Relaxed point defects in SrInLaO4 (Pnma)

Each is one defect in a periodic cell, named by the atoms that it adds and removes. Nearby atoms may have rearranged, and its site needn't be the most stable one. Unless it was free, the lattice is the bulk crystal's, which may come from another functional.

La in place of one Sr atom (In12La13O48Sr11, charge +1), loosely relaxed in r2SCAN:
84
Lattice="9.7999 0 0 0 10.3939 0 0 0 12.2183" pbc="T T T"
O 6.215 0.865 0.072
O 6.211 4.32 0.07
O 6.21 7.805 0.069
O 9.166 4.33 1.009
O 9.165 7.797 1.008
O 9.172 0.866 1.052
In 4.353 0.866 1.345
La 1.064 2.601 1.327
In 4.351 4.331 1.337
La 1.063 6.065 1.315
In 4.352 7.794 1.337
La 1.064 9.523 1.328
Sr 7.459 2.603 1.85
Sr 7.457 6.065 1.842
Sr 7.459 9.523 1.848
O 2.408 0.866 2.31
O 2.412 4.332 2.307
O 2.414 7.794 2.309
O 5.012 2.599 2.489
O 5.015 6.062 2.488
O 5.011 9.526 2.49
O 0.098 2.601 3.628
O 0.109 6.064 3.596
O 0.098 9.526 3.626
O 7.297 0.864 3.799
O 7.305 4.33 3.807
O 7.304 7.798 3.806
Sr 2.547 2.605 4.265
Sr 2.547 6.062 4.266
Sr 2.546 9.522 4.266
In 9.237 0.866 4.766
La 5.946 2.598 4.774
In 9.245 4.345 4.751
La 5.944 6.065 4.778
In 9.243 7.783 4.752
La 5.945 9.526 4.776
O 4.242 0.866 5.082
O 4.261 4.317 5.113
O 4.259 7.809 5.112
O 1.29 0.867 6.041
O 1.276 4.323 6.021
O 1.276 7.801 6.021
O 8.463 2.557 6.242
O 8.498 6.061 6.199
O 8.465 9.565 6.237
O 5.53 6.062 7.122
O 5.577 2.537 7.151
O 5.579 9.589 7.151
La 3.76 0.863 7.393
La 3.85 4.328 7.443
La 3.851 7.8 7.442
In 0.548 2.609 7.457
In 0.56 6.062 7.454
In 0.549 9.517 7.454
Sr 7.258 4.362 7.934
Sr 7.256 7.765 7.934
La 7.203 0.867 7.97
O 2.48 2.594 8.436
O 2.507 6.064 8.408
O 2.479 9.53 8.438
O 9.597 0.865 8.576
O 9.693 4.334 8.612
O 9.691 7.792 8.609
O 4.836 0.868 9.673
O 4.809 4.325 9.705
O 4.81 7.8 9.704
O 7.396 2.546 9.84
O 7.395 9.58 9.842
O 7.405 6.062 9.901
Sr 2.391 0.865 10.413
Sr 2.351 4.332 10.383
Sr 2.352 7.794 10.386
In 5.465 2.598 10.866
La 8.741 4.326 10.894
In 5.464 6.063 10.862
La 8.742 7.798 10.894
In 5.463 9.529 10.865
La 8.768 0.865 10.967
O 0.641 2.586 11.201
O 0.619 6.063 11.193
O 0.64 9.54 11.202
O 3.612 2.591 12.113
O 3.611 6.062 12.111
O 3.612 9.534 12.113

In in place of one O atom (In13La12O47Sr12, charge +1), loosely relaxed in r2SCAN:
84
Lattice="9.7999 0 0 0 10.3939 0 0 0 12.2183" pbc="T T T"
O 6.239 7.746 0.117
O 6.392 0.499 0.195
O 2.994 3.543 0.163
O 6.069 4.552 0.254
O 9.219 0.836 1.015
O 9.089 4.302 0.974
O 9.222 7.758 1.008
La 1.107 9.531 1.24
La 1.051 2.638 1.263
La 1.092 6.028 1.292
In 4.464 0.756 1.377
In 4.324 7.805 1.386
In 4.209 4.506 1.696
Sr 7.486 2.546 1.864
Sr 7.468 6.049 1.868
Sr 7.566 9.465 1.885
O 2.469 0.894 2.207
O 2.372 7.795 2.343
O 5.017 2.597 2.428
O 5.007 9.46 2.543
O 2.309 4.427 2.634
O 5.003 6.165 2.651
O 0.128 9.511 3.543
O 0.087 2.591 3.571
O 0.073 6.055 3.598
O 7.321 0.859 3.808
O 7.286 4.276 3.803
O 7.326 7.754 3.809
Sr 2.524 2.605 4.238
Sr 2.583 9.488 4.159
Sr 2.504 6.096 4.39
In 9.311 0.838 4.66
In 9.255 4.316 4.725
In 9.267 7.784 4.721
La 5.976 2.566 4.804
La 6.001 6.038 4.845
La 5.986 9.475 4.761
O 4.286 0.867 4.938
O 4.312 4.258 5.134
O 4.279 7.791 5.131
O 1.365 0.836 5.934
O 1.288 4.286 6.028
O 1.296 7.787 5.995
O 8.571 9.463 6.123
O 8.524 2.553 6.165
O 8.494 5.997 6.193
La 3.669 0.775 7.121
O 5.546 9.556 7.058
O 5.554 6.011 7.161
O 5.512 2.467 7.278
In 0.57 2.581 7.418
In 0.53 6.03 7.427
La 3.903 7.78 7.445
In 0.599 9.414 7.413
La 3.849 4.315 7.463
Sr 7.549 0.72 7.631
Sr 7.311 4.288 7.896
Sr 7.243 7.742 7.973
O 2.472 6.075 8.343
O 2.542 2.509 8.362
O 2.533 9.505 8.387
O 0.03 0.787 8.551
O 9.718 4.287 8.613
O 9.684 7.743 8.58
In 5.47 1.54 9.528
O 7.421 2.427 9.641
O 4.82 7.822 9.717
O 4.636 4.485 9.791
O 7.422 9.456 9.83
O 7.369 5.998 9.911
Sr 2.181 0.803 10.22
Sr 2.104 4.358 10.227
Sr 2.363 7.767 10.369
La 8.663 0.79 10.917
La 8.631 4.241 10.895
In 5.416 6.142 10.929
La 8.759 7.726 10.904
In 5.555 9.393 10.993
O 0.533 2.523 11.115
O 0.632 9.488 11.138
O 0.561 6.001 11.16
In 4.862 3.097 11.491
O 3.632 9.634 12.089
O 3.551 6.364 12.203

In in place of one O atom (In13La12O47Sr12, charge +3), loosely relaxed in r2SCAN:
84
Lattice="9.7999 0 0 0 10.3939 0 0 0 12.2183" pbc="T T T"
O 6.09 0.865 0.091
O 6.202 4.379 0.193
O 6.201 7.746 0.195
O 9.147 0.867 0.96
O 9.157 4.322 0.982
O 9.158 7.808 0.982
La 1.072 2.598 1.242
La 1.073 9.531 1.244
La 1.025 6.065 1.342
In 4.312 0.867 1.431
In 4.307 4.383 1.467
In 4.306 7.744 1.469
Sr 7.518 2.609 1.913
Sr 7.45 6.065 1.879
Sr 7.518 9.519 1.914
O 2.367 0.867 2.307
O 2.374 4.348 2.348
O 2.374 7.78 2.35
O 5.014 2.619 2.514
O 5.015 9.508 2.514
O 4.987 6.063 2.613
O 0.087 2.638 3.52
O 0.086 9.491 3.52
O 0.096 6.064 3.609
O 7.284 4.327 3.82
O 7.283 7.802 3.821
O 7.323 0.867 3.864
Sr 2.533 2.663 4.179
Sr 2.534 9.466 4.18
Sr 2.554 6.065 4.342
In 9.345 0.868 4.568
La 5.931 2.609 4.785
In 9.241 4.35 4.75
In 9.24 7.778 4.75
La 5.931 9.521 4.787
O 4.232 0.867 4.897
La 5.996 6.064 4.861
O 4.292 4.286 5.186
O 4.293 7.842 5.186
O 1.298 0.868 5.897
O 1.306 4.336 6.027
O 1.306 7.792 6.027
O 8.568 2.683 6.135
O 8.567 9.446 6.135
O 8.49 6.063 6.211
La 3.463 0.867 7.012
O 5.545 6.065 7.199
O 5.517 2.351 7.269
O 5.518 9.777 7.272
Sr 7.694 0.868 7.383
In 0.579 2.698 7.429
In 0.58 9.431 7.429
La 3.876 4.316 7.503
In 0.542 6.064 7.455
La 3.875 7.811 7.503
Sr 7.229 4.321 7.979
Sr 7.229 7.807 7.982
O 2.507 2.574 8.388
O 2.495 6.063 8.419
O 2.507 9.554 8.388
O 9.794 0.868 8.546
O 9.661 4.336 8.626
O 9.662 7.793 8.625
In 5.504 0.862 9.185
O 7.175 2.45 9.849
O 4.782 4.329 9.81
O 4.782 7.799 9.81
O 7.176 9.679 9.849
O 7.369 6.065 9.953
Sr 2.254 0.866 10.278
Sr 2.317 4.35 10.392
Sr 2.319 7.778 10.393
La 8.724 0.869 10.842
La 8.735 4.332 10.903
In 5.435 6.064 10.925
La 8.736 7.799 10.902
O 0.602 2.593 11.127
O 0.603 9.537 11.127
In 5.44 2.809 11.195
O 0.574 6.065 11.187
In 5.441 9.316 11.199
O 3.54 2.623 12.174
O 3.602 6.064 12.195
O 3.54 9.504 12.175

In in place of one O atom (In13La12O47Sr12, charge +5), loosely relaxed in r2SCAN:
84
Lattice="9.7999 0 0 0 10.3939 0 0 0 12.2183" pbc="T T T"
O 3.601 6.065 0.031
O 3.547 2.597 0.133
O 3.547 9.531 0.133
O 6.179 4.345 0.197
O 6.179 7.783 0.197
O 9.034 0.868 0.933
O 9.186 4.332 1.012
O 9.185 7.797 1.014
La 1.103 2.622 1.238
La 1.101 9.505 1.237
La 1.068 6.067 1.362
In 4.332 4.378 1.505
In 4.331 7.75 1.504
In 4.143 0.867 1.576
Sr 7.455 6.064 1.904
Sr 7.628 2.683 1.993
Sr 7.629 9.447 1.993
O 2.41 4.324 2.395
O 2.41 7.807 2.396
O 2.245 0.867 2.462
O 5.142 2.523 2.459
O 5.142 9.604 2.459
O 5.004 6.065 2.648
O 0.087 2.73 3.484
O 0.087 9.4 3.486
O 0.124 6.064 3.638
O 7.282 4.337 3.829
O 7.281 7.791 3.83
O 7.472 0.867 4.122
In 9.573 0.868 4.298
Sr 2.497 2.708 4.275
Sr 2.497 9.42 4.278
Sr 2.587 6.065 4.36
La 5.921 2.629 4.764
In 9.245 4.403 4.8
In 9.245 7.726 4.801
La 5.919 9.501 4.764
O 4.236 0.868 4.949
La 6.032 6.061 4.897
O 4.325 4.257 5.202
O 4.327 7.87 5.202
O 1.251 0.87 5.868
O 1.368 4.346 6.062
O 1.368 7.781 6.062
O 8.567 2.965 6.232
O 8.568 9.161 6.234
O 8.501 6.063 6.259
Sr 7.862 0.866 6.841
La 3.484 0.861 7.085
O 5.543 6.065 7.223
O 5.603 2.299 7.373
O 5.606 9.83 7.374
In 0.577 2.746 7.459
La 3.874 4.33 7.519
In 0.557 6.063 7.475
La 3.873 7.799 7.519
In 0.577 9.38 7.461
Sr 7.288 4.338 7.994
Sr 7.287 7.791 7.995
O 9.679 0.866 8.427
O 2.516 2.543 8.403
O 2.506 6.064 8.408
O 2.513 9.581 8.407
O 9.717 4.358 8.72
O 9.717 7.768 8.721
In 6.048 0.868 8.962
O 4.678 4.371 9.811
O 4.679 7.758 9.81
O 7.139 2.441 10.026
O 7.335 6.066 10.019
O 7.14 9.688 10.027
Sr 2.36 0.867 10.345
Sr 2.208 4.387 10.341
Sr 2.209 7.74 10.346
O 4.761 0.868 10.507
La 8.907 0.867 10.727
La 8.689 4.33 10.964
In 5.391 6.064 10.953
La 8.693 7.801 10.967
O 0.654 2.595 11.14
In 5.293 2.887 11.121
In 5.293 9.242 11.121
O 0.654 9.535 11.14
O 0.539 6.064 11.236

In in place of one O atom (In13La12O47Sr12, charge -1), loosely relaxed in r2SCAN:
84
Lattice="9.7999 0 0 0 10.3939 0 0 0 12.2183" pbc="T T T"
O 6.235 0.865 0.138
O 6.214 4.315 0.095
O 6.213 7.809 0.096
O 9.104 4.352 0.959
O 9.104 7.774 0.96
O 9.161 0.865 1.077
La 1.035 2.625 1.249
La 1.035 9.502 1.25
In 4.361 0.866 1.312
In 4.37 4.356 1.325
In 4.37 7.769 1.325
La 0.958 6.063 1.356
Sr 7.413 2.647 1.808
Sr 7.413 9.48 1.808
Sr 7.443 6.063 1.872
O 2.385 0.867 2.207
O 2.418 4.392 2.213
O 2.419 7.734 2.213
O 4.951 2.592 2.535
O 5.018 6.063 2.487
O 4.952 9.533 2.536
O 9.798 2.831 3.357
O 0 9.295 3.36
O 0.003 6.064 3.6
O 7.279 0.865 3.688
O 7.215 4.32 3.771
O 7.215 7.808 3.776
Sr 2.724 2.744 4.002
Sr 2.724 9.383 4.001
In 9.316 0.867 4.168
Sr 2.495 6.063 4.294
In 9.188 4.332 4.818
La 5.956 6.062 4.823
In 9.19 7.794 4.82
La 6.014 2.609 4.852
La 6.012 9.519 4.851
O 4.296 4.326 5.08
O 4.297 7.801 5.08
O 3.871 0.867 5.221
In 1.425 0.863 5.971
O 1.324 4.535 5.985
O 1.324 7.589 5.988
O 8.229 2.836 6.165
O 8.422 6.062 6.212
O 8.244 9.29 6.177
O 5.533 2.577 7.159
O 5.463 6.063 7.15
O 5.537 9.549 7.157
La 3.792 4.32 7.427
In 0.574 6.061 7.402
La 3.79 7.805 7.427
La 4.016 0.864 7.697
Sr 7.5 0.866 7.748
In 0.709 2.753 7.669
In 0.702 9.369 7.665
Sr 7.204 4.338 7.961
Sr 7.204 7.786 7.962
O 2.514 6.061 8.474
O 9.699 4.392 8.631
O 9.701 7.729 8.634
O 9.713 0.863 8.753
O 2.654 2.69 8.759
O 2.651 9.434 8.757
O 4.858 4.351 9.712
O 4.858 7.775 9.712
O 4.81 0.865 9.884
O 7.403 2.595 9.892
O 7.415 6.062 9.906
O 7.403 9.529 9.894
Sr 2.325 0.864 10.476
Sr 2.428 4.376 10.488
Sr 2.427 7.747 10.486
In 5.495 6.063 10.846
La 8.675 0.865 10.921
In 5.478 2.632 10.874
La 8.748 4.339 10.89
La 8.748 7.784 10.889
In 5.478 9.493 10.874
O 0.605 2.612 11.194
O 0.654 6.062 11.235
O 0.605 9.512 11.196
O 3.638 2.627 12.147
O 3.682 6.062 12.105
O 3.638 9.499 12.148

In in place of one O atom (In13La12O47Sr12, charge -3), loosely relaxed in r2SCAN:
84
Lattice="9.7999 0 0 0 10.3939 0 0 0 12.2183" pbc="T T T"
O 6.238 0.866 0.104
O 6.21 4.321 0.071
O 6.209 7.805 0.071
O 9.111 4.354 0.971
O 9.111 7.77 0.971
O 9.173 0.864 1.121
In 4.39 0.866 1.286
La 1.038 2.619 1.297
In 4.368 4.353 1.315
In 4.367 7.773 1.314
La 1.039 9.505 1.294
La 0.964 6.062 1.371
Sr 7.417 2.653 1.828
Sr 7.425 6.062 1.83
Sr 7.418 9.473 1.827
O 2.442 0.865 2.22
O 2.424 4.373 2.234
O 2.424 7.751 2.234
O 4.969 2.612 2.476
O 5.004 6.063 2.469
O 4.97 9.514 2.474
O 0.023 2.821 3.394
O 0.025 9.303 3.393
O 7.262 0.865 3.633
O 0.045 6.062 3.6
O 7.256 4.388 3.673
O 7.257 7.738 3.672
Sr 2.826 2.668 4.028
Sr 2.827 9.457 4.024
In 9.248 0.865 4.285
Sr 2.516 6.062 4.286
In 9.201 4.34 4.819
La 5.999 6.063 4.82
In 9.201 7.785 4.82
La 6.061 2.636 4.865
La 6.06 9.49 4.865
O 4.503 0.867 5.085
O 4.298 4.345 5.061
O 4.297 7.78 5.061
In 1.329 0.862 6.018
O 1.355 4.547 5.984
O 1.355 7.572 5.983
O 8.049 3.005 6.128
O 8.044 9.118 6.127
O 8.434 6.063 6.206
O 5.497 2.627 7.222
O 5.445 6.063 7.151
O 5.496 9.498 7.222
La 3.744 4.321 7.396
In 0.57 6.062 7.395
La 3.741 7.806 7.395
La 4.04 0.866 7.555
Sr 7.583 0.865 7.744
In 0.628 2.703 7.728
In 0.626 9.424 7.733
Sr 7.165 4.358 7.975
Sr 7.162 7.767 7.975
O 2.503 6.063 8.495
O 2.628 2.686 8.729
O 9.692 4.422 8.67
O 9.692 7.702 8.671
O 2.628 9.441 8.73
O 9.702 0.87 9.007
O 4.831 4.369 9.708
O 4.831 7.756 9.708
O 4.771 0.866 9.838
O 7.381 2.602 9.881
O 7.405 6.062 9.93
O 7.381 9.524 9.881
Sr 2.277 0.866 10.418
Sr 2.409 4.37 10.469
Sr 2.409 7.755 10.47
In 5.446 2.63 10.826
In 5.445 9.497 10.826
La 8.743 4.329 10.901
In 5.48 6.063 10.853
La 8.741 7.794 10.9
La 8.615 0.867 10.994
O 0.604 2.636 11.244
O 0.648 6.062 11.247
O 0.601 9.491 11.241
O 3.632 2.63 12.118
O 3.651 6.063 12.103
O 3.631 9.496 12.118

In in place of one O atom (In13La12O47Sr12, charge +2, atomic moments summing to 0.7 μB), loosely relaxed in r2SCAN:
84
Lattice="9.7999 0 0 0 10.3939 0 0 0 12.2183" pbc="T T T"
O 3.425 2.646 0.004
O 6.167 7.731 0.125
O 6.153 0.489 0.25
O 6.128 4.622 0.23
O 9.183 0.864 0.977
O 9.182 4.297 0.973
O 9.137 7.782 1.007
La 1.157 2.585 1.188
La 0.995 6.043 1.305
In 4.295 7.742 1.346
La 1.004 9.516 1.275
In 4.266 0.658 1.5
In 4.231 4.486 1.48
Sr 7.436 6.057 1.865
Sr 7.475 9.488 1.904
Sr 7.787 2.584 2.103
O 5.199 2.571 2.164
O 2.361 7.781 2.283
O 2.365 0.839 2.355
O 2.353 4.329 2.391
O 4.94 6.113 2.604
O 4.951 9.394 2.584
O 0.063 2.588 3.583
O 0.088 6.049 3.613
O 0.079 9.505 3.582
O 7.301 7.777 3.824
O 7.299 0.846 3.88
O 7.296 4.317 3.871
Sr 2.528 9.456 4.21
Sr 2.427 2.61 4.263
Sr 2.534 6.084 4.268
In 9.283 0.831 4.748
La 5.909 2.593 4.757
In 9.261 4.337 4.787
La 5.95 6.072 4.805
In 9.243 7.777 4.76
La 5.942 9.484 4.794
O 4.238 0.896 4.912
O 4.255 4.273 5.014
O 4.235 7.797 5.133
O 1.343 0.842 5.983
O 1.325 4.314 6.019
O 1.296 7.795 6.029
O 8.55 2.579 6.186
O 8.521 6.059 6.207
O 8.54 9.489 6.186
La 3.628 0.803 7.131
O 5.516 6.06 7.1
O 5.482 9.612 7.108
O 5.483 2.554 7.176
La 3.732 4.398 7.313
La 3.863 7.804 7.447
In 0.548 2.609 7.488
In 0.557 6.088 7.465
In 0.579 9.463 7.456
Sr 7.449 0.78 7.69
Sr 7.328 4.399 7.813
Sr 7.222 7.793 7.962
O 2.55 2.565 8.366
O 2.486 6.088 8.421
O 2.527 9.541 8.429
O 9.79 0.819 8.593
O 9.747 4.35 8.6
O 9.674 7.793 8.619
In 5.329 2.282 9.405
O 7.495 2.564 9.502
O 4.774 4.364 9.565
O 4.784 7.778 9.748
O 7.379 6.04 9.87
O 7.318 9.535 9.879
Sr 2.261 0.845 10.299
Sr 2.358 4.327 10.356
Sr 2.309 7.775 10.382
La 8.675 0.874 10.846
La 8.72 4.285 10.838
In 5.439 6.016 10.848
La 8.721 7.771 10.893
In 5.498 9.357 11.01
O 0.619 2.57 11.11
O 0.585 6.036 11.175
O 0.579 9.534 11.157
In 5.586 2.582 12.032
O 3.549 6.056 12.14
O 3.573 9.533 12.105

In in place of one O atom (In13La12O47Sr12, charge +4, atomic moments summing to 0.7 μB), loosely relaxed in r2SCAN:
84
Lattice="9.7999 0 0 0 10.3939 0 0 0 12.2183" pbc="T T T"
O 6.202 4.378 0.192
O 6.202 7.75 0.192
O 9.125 0.867 0.954
O 9.16 4.322 0.981
O 9.16 7.807 0.982
La 1.075 2.604 1.243
La 1.075 9.526 1.244
La 1.023 6.064 1.349
In 4.294 0.867 1.41
In 4.31 4.391 1.478
In 4.31 7.738 1.478
Sr 7.535 2.622 1.924
Sr 7.453 6.065 1.881
Sr 7.535 9.507 1.925
O 2.362 0.868 2.307
O 2.381 4.345 2.347
O 2.38 7.784 2.348
O 5.03 2.607 2.491
O 5.03 9.521 2.492
O 4.989 6.064 2.627
O 0.09 2.648 3.51
O 0.09 9.481 3.51
O 0.104 6.064 3.619
O 7.281 4.323 3.825
O 7.281 7.806 3.826
O 7.337 0.867 3.887
Sr 2.532 2.666 4.177
Sr 2.532 9.462 4.178
Sr 2.562 6.064 4.349
In 9.375 0.868 4.53
La 5.924 2.608 4.777
In 9.245 4.355 4.757
In 9.245 7.773 4.757
La 5.923 9.522 4.778
O 4.23 0.868 4.908
La 6.003 6.064 4.871
O 4.303 4.268 5.199
O 4.303 7.86 5.199
O 1.288 0.868 5.898
O 1.323 4.336 6.043
O 1.323 7.792 6.043
O 8.579 2.721 6.133
O 8.579 9.406 6.134
O 8.492 6.063 6.223
La 3.44 0.866 7.016
O 5.536 6.064 7.207
Sr 7.766 0.867 7.293
O 5.516 2.306 7.335
O 5.517 9.822 7.336
In 0.588 2.712 7.439
In 0.588 9.415 7.439
La 3.869 4.319 7.511
In 0.542 6.064 7.464
La 3.868 7.809 7.511
Sr 7.236 4.33 7.976
Sr 7.235 7.798 7.978
O 2.52 2.562 8.41
O 2.496 6.064 8.431
O 2.519 9.565 8.41
O 9.795 0.867 8.544
O 9.663 4.334 8.643
O 9.662 7.793 8.643
In 5.647 0.866 9.095
O 7.103 2.406 9.821
O 4.773 4.323 9.814
O 4.774 7.806 9.814
O 7.106 9.722 9.82
O 7.362 6.064 9.955
Sr 2.256 0.867 10.293
Sr 2.305 4.35 10.4
Sr 2.306 7.778 10.401
La 8.734 0.868 10.841
La 8.729 4.336 10.912
In 5.428 6.064 10.924
La 8.727 7.794 10.913
O 0.584 2.582 11.125
O 0.584 9.546 11.125
In 5.42 2.831 11.206
O 0.552 6.065 11.19
In 5.421 9.296 11.206
O 3.521 2.604 12.148
O 3.521 9.523 12.148
O 6.013 0.866 12.186
O 3.609 6.065 12.202

In in place of one O atom (In13La12O47Sr12, charge -2, atomic moments summing to 0.6 μB), loosely relaxed in r2SCAN:
84
Lattice="9.7999 0 0 0 10.3939 0 0 0 12.2183" pbc="T T T"
O 6.231 0.865 0.105
O 6.213 4.321 0.079
O 6.213 7.803 0.08
O 9.117 4.355 0.967
O 9.117 7.771 0.968
O 9.168 0.865 1.105
In 4.376 0.866 1.302
La 1.045 2.626 1.273
In 4.37 4.353 1.321
In 4.37 7.772 1.321
La 1.045 9.5 1.274
La 0.972 6.063 1.368
Sr 7.404 2.658 1.805
Sr 7.44 6.063 1.848
Sr 7.405 9.469 1.805
O 2.415 0.866 2.223
O 2.425 4.376 2.235
O 2.425 7.75 2.235
O 4.963 2.609 2.489
O 5.014 6.062 2.474
O 4.964 9.516 2.489
O 0.019 2.837 3.364
O 0.021 9.288 3.366
O 7.25 0.866 3.626
O 0.037 6.063 3.603
O 7.244 4.366 3.706
O 7.244 7.761 3.708
Sr 2.791 2.681 4.028
Sr 2.793 9.446 4.026
In 9.255 0.867 4.156
Sr 2.506 6.063 4.297
In 9.191 4.337 4.814
La 5.975 6.063 4.814
In 9.192 7.789 4.815
La 6.043 2.623 4.867
La 6.045 9.504 4.869
O 4.384 0.865 5.104
O 4.294 4.337 5.076
O 4.295 7.789 5.077
In 1.239 0.864 6
O 1.331 4.537 5.999
O 1.331 7.587 6.002
O 8.116 2.935 6.151
O 8.431 6.063 6.212
O 8.121 9.193 6.154
O 5.505 2.613 7.208
O 5.463 6.063 7.151
O 5.507 9.512 7.209
La 3.779 4.326 7.42
In 0.571 6.062 7.403
La 3.779 7.799 7.419
La 4.016 0.864 7.577
In 0.671 2.753 7.718
In 0.672 9.372 7.718
Sr 7.505 0.865 7.765
Sr 7.183 4.353 7.978
Sr 7.184 7.772 7.978
O 2.505 6.062 8.496
O 2.637 2.69 8.739
O 9.691 4.417 8.662
O 9.692 7.708 8.663
O 2.637 9.435 8.74
O 9.696 0.862 8.884
O 4.839 4.362 9.719
O 4.84 7.762 9.719
O 4.791 0.865 9.831
O 7.395 2.598 9.894
O 7.411 6.063 9.929
O 7.395 9.527 9.895
Sr 2.312 0.865 10.44
Sr 2.414 4.372 10.485
Sr 2.414 7.752 10.486
In 5.457 2.622 10.841
In 5.456 9.502 10.841
La 8.742 4.337 10.905
In 5.488 6.062 10.857
La 8.743 7.788 10.904
La 8.653 0.865 10.962
O 0.601 2.62 11.219
O 0.651 6.062 11.248
O 0.602 9.505 11.22
O 3.63 2.621 12.126
O 3.661 6.063 12.11
O 3.63 9.505 12.127

In in place of one Sr atom (In13La12O48Sr11, charge +1), loosely relaxed in r2SCAN:
84
Lattice="9.7999 0 0 0 10.3939 0 0 0 12.2183" pbc="T T T"
O 6.196 0.867 0.091
O 6.201 4.325 0.086
O 6.201 7.8 0.085
O 9.177 0.866 1.005
O 9.176 4.325 0.98
O 9.176 7.8 0.98
La 1.067 2.598 1.314
La 1.073 6.063 1.303
La 1.068 9.528 1.315
In 4.373 0.865 1.4
In 4.354 4.335 1.373
In 4.354 7.791 1.373
Sr 7.462 2.602 1.845
Sr 7.461 6.063 1.833
Sr 7.462 9.524 1.845
O 2.422 0.866 2.309
O 2.417 4.335 2.323
O 2.417 7.79 2.323
O 5.022 2.606 2.528
O 5.008 6.063 2.527
O 5.023 9.519 2.527
O 0.147 2.589 3.57
O 0.136 6.061 3.58
O 0.147 9.536 3.571
O 7.327 0.866 3.762
O 7.309 4.338 3.77
O 7.309 7.789 3.771
Sr 2.602 2.612 4.243
Sr 2.604 9.514 4.243
Sr 2.581 6.063 4.29
In 9.263 0.867 4.73
In 9.273 4.333 4.718
In 9.275 7.79 4.716
La 5.986 6.062 4.804
La 6.058 2.574 4.852
La 6.056 9.554 4.851
O 4.279 0.868 5.109
O 4.339 4.269 5.172
O 4.34 7.857 5.174
O 1.329 4.344 6.002
O 1.33 7.781 6.002
O 1.267 0.865 6.056
O 8.511 2.704 6.066
O 8.513 9.417 6.065
O 8.502 6.062 6.181
O 5.52 6.063 7.158
O 5.684 2.424 7.261
O 5.688 9.707 7.26
La 3.721 0.864 7.366
In 0.46 2.586 7.412
In 0.575 6.062 7.402
In 0.459 9.539 7.413
La 3.87 4.302 7.472
La 3.868 7.82 7.473
Sr 7.297 4.313 7.901
Sr 7.296 7.817 7.902
In 6.85 0.867 8.37
O 9.179 0.867 8.374
O 2.418 2.552 8.414
O 2.53 6.062 8.373
O 2.416 9.571 8.415
O 9.699 4.331 8.599
O 9.698 7.794 8.599
O 4.892 0.866 9.682
O 4.759 4.315 9.741
O 4.76 7.813 9.74
O 7.332 2.532 9.849
O 7.385 6.063 9.919
O 7.333 9.593 9.851
Sr 2.3 4.328 10.344
Sr 2.302 7.798 10.346
Sr 2.455 0.866 10.454
La 8.792 0.866 10.91
In 5.444 2.625 10.932
La 8.725 4.325 10.886
In 5.432 6.064 10.866
La 8.726 7.799 10.887
In 5.445 9.502 10.933
O 0.64 2.565 11.15
O 0.597 6.063 11.167
O 0.641 9.56 11.15
O 3.596 2.583 12.134
O 3.594 6.063 12.139
O 3.596 9.543 12.134

In in place of one Sr atom (In13La12O48Sr11, charge -1), loosely relaxed in r2SCAN:
84
Lattice="9.7999 0 0 0 10.3939 0 0 0 12.2183" pbc="T T T"
O 6.185 0.866 0.167
O 6.164 4.345 0.152
O 6.164 7.781 0.15
O 9.14 0.867 0.97
O 9.17 4.336 1.008
O 9.17 7.789 1.008
La 1.06 2.587 1.281
La 1.069 6.063 1.313
La 1.058 9.539 1.279
In 4.326 0.866 1.377
In 4.326 4.334 1.394
In 4.327 7.791 1.394
Sr 7.443 2.6 1.837
Sr 7.434 6.063 1.845
Sr 7.444 9.526 1.835
O 2.393 0.865 2.343
O 2.382 4.319 2.324
O 2.382 7.806 2.323
O 4.987 2.591 2.538
O 4.986 6.062 2.53
O 4.987 9.534 2.538
O 0.116 2.622 3.555
O 0.1 6.062 3.586
O 0.116 9.503 3.554
O 7.319 0.866 3.768
O 7.305 4.334 3.779
O 7.306 7.793 3.779
Sr 2.559 6.063 4.231
Sr 2.573 2.576 4.285
Sr 2.574 9.549 4.285
In 9.274 0.865 4.652
In 9.25 4.344 4.733
In 9.252 7.782 4.734
La 5.966 2.61 4.813
La 5.967 6.064 4.831
La 5.967 9.517 4.813
O 4.24 4.368 5.027
O 4.239 7.759 5.028
O 4.329 0.865 5.177
O 1.241 0.867 5.93
O 1.324 4.349 5.992
O 1.326 7.779 5.993
O 8.571 2.639 6.142
O 8.572 9.486 6.141
O 8.509 6.063 6.178
O 5.445 2.862 7.079
O 5.515 6.062 7.146
O 5.446 9.265 7.081
In 0.631 2.612 7.388
La 3.752 4.365 7.357
La 3.754 7.758 7.358
In 0.633 9.514 7.387
In 0.509 6.062 7.467
La 4.291 0.866 7.628
In 7.645 0.864 7.556
Sr 7.178 4.287 8.033
Sr 7.179 7.838 8.031
O 2.544 2.545 8.36
O 2.546 9.581 8.359
O 9.696 0.865 8.528
O 2.426 6.063 8.471
O 9.695 4.299 8.584
O 9.696 7.826 8.583
O 4.768 4.33 9.753
O 4.768 7.795 9.754
O 4.704 0.867 9.935
O 7.374 6.064 9.94
O 7.365 2.688 10.069
O 7.364 9.435 10.064
Sr 2.247 0.865 10.28
Sr 2.363 4.321 10.368
Sr 2.364 7.804 10.367
La 8.622 0.862 10.826
La 8.78 4.346 10.898
In 5.43 6.063 10.903
La 8.783 7.783 10.897
In 5.42 2.628 10.958
In 5.422 9.499 10.957
O 0.619 2.59 11.16
O 0.687 6.063 11.198
O 0.622 9.535 11.16
O 3.559 2.624 12.19
O 3.572 6.063 12.159
O 3.56 9.502 12.19
